Relaxed crystal structures

FeCo6Ga (P-6m2), relaxed in r2SCAN:
{"group": "P-6m2", "cell": {"a": 5.024, "c": 4.1}, "sites": [["Ga", "1c", "1/3", "2/3", 0], ["Fe", "1f", "2/3", "1/3", 0.5], ["Co", "3j", 0.8345, 0.1655, 0], ["Co", "3k", 0.1644, 0.8356, 0.5]]}

Fe5Co4Ga (P4/mmm), relaxed in r2SCAN:
{"group": "P4/mmm", "cell": {"a": 2.819, "c": 14.762}, "sites": [["Ga", "1a", 0, 0, 0], ["Fe", "2h", 0.5, 0.5, 0.1131], ["Co", "2g", 0, 0, 0.2098], ["Fe", "2h", 0.5, 0.5, 0.3064], ["Co", "2g", 0, 0, 0.4033], ["Fe", "1d", 0.5, 0.5, 0.5]]}

Fe2CoGa (P4/mmm), relaxed in r2SCAN:
{"group": "P4/mmm", "cell": {"a": 2.719, "c": 6.606}, "sites": [["Ga", "1a", 0, 0, 0], ["Fe", "2h", 0.5, 0.5, 0.2722], ["Co", "1b", 0, 0, 0.5]]}

Fe4Co5Ga (P63/mmc), relaxed in r2SCAN:
{"group": "P6_3/mmc", "cell": {"a": 4.006, "c": 16.932}, "sites": [["Ga", "2c", "1/3", "2/3", 0.25], ["Co", "4f", "2/3", "1/3", 0.184], ["Fe", "4e", 0, 0, 0.1499], ["Co", "4f", "1/3", "2/3", 0.0962], ["Fe", "4f", "2/3", "1/3", 0.0461], ["Co", "2a", 0, 0, 0]]}

Fe5Co4Ga (P63/mmc), relaxed in r2SCAN:
{"group": "P6_3/mmc", "cell": {"a": 3.998, "c": 16.954}, "sites": [["Ga", "2c", "1/3", "2/3", 0.25], ["Co", "4f", "2/3", "1/3", 0.1843], ["Fe", "4e", 0, 0, 0.1502], ["Co", "4f", "1/3", "2/3", 0.0972], ["Fe", "4f", "2/3", "1/3", 0.0465], ["Fe", "2a", 0, 0, 0]]}

Fe5Co4Ga (P63/mmc), relaxed in r2SCAN:
{"group": "P6_3/mmc", "cell": {"a": 4.03, "c": 17.154}, "sites": [["Ga", "2c", "1/3", "2/3", 0.25], ["Fe", "4f", "2/3", "1/3", 0.1797], ["Co", "4e", 0, 0, 0.1441], ["Fe", "4f", "1/3", "2/3", 0.0976], ["Co", "4f", "2/3", "1/3", 0.0449], ["Fe", "2a", 0, 0, 0]]}

Fe4Co5Ga (R-3m), relaxed in r2SCAN:
{"group": "R-3m", "cell": {"a": 4.017, "c": 24.612}, "sites": [["Ga", "3a", 0, 0, 0], ["Co", "6c", 0, 0, 0.1019], ["Fe", "6c", 0, 0, 0.1998], ["Co", "6c", 0, 0, 0.2981], ["Fe", "6c", 0, 0, 0.3991], ["Co", "3b", 0, 0, 0.5]]}

Fe4Co5Ga (C2/m), relaxed in r2SCAN:
{"group": "C2/m", "cell": {"a": 12.073, "b": 4.01, "c": 4.931, "beta": 105.94}, "sites": [["Ga", "2a", 0, 0, 0], ["Fe", "4i", 0.1985, 0, 0.8011], ["Fe", "4i", 0.4005, 0, 0.6056], ["Co", "2c", 0, 0, 0.5], ["Co", "4i", 0.2033, 0, 0.3057], ["Co", "4i", 0.3967, 0, 0.1038]]}
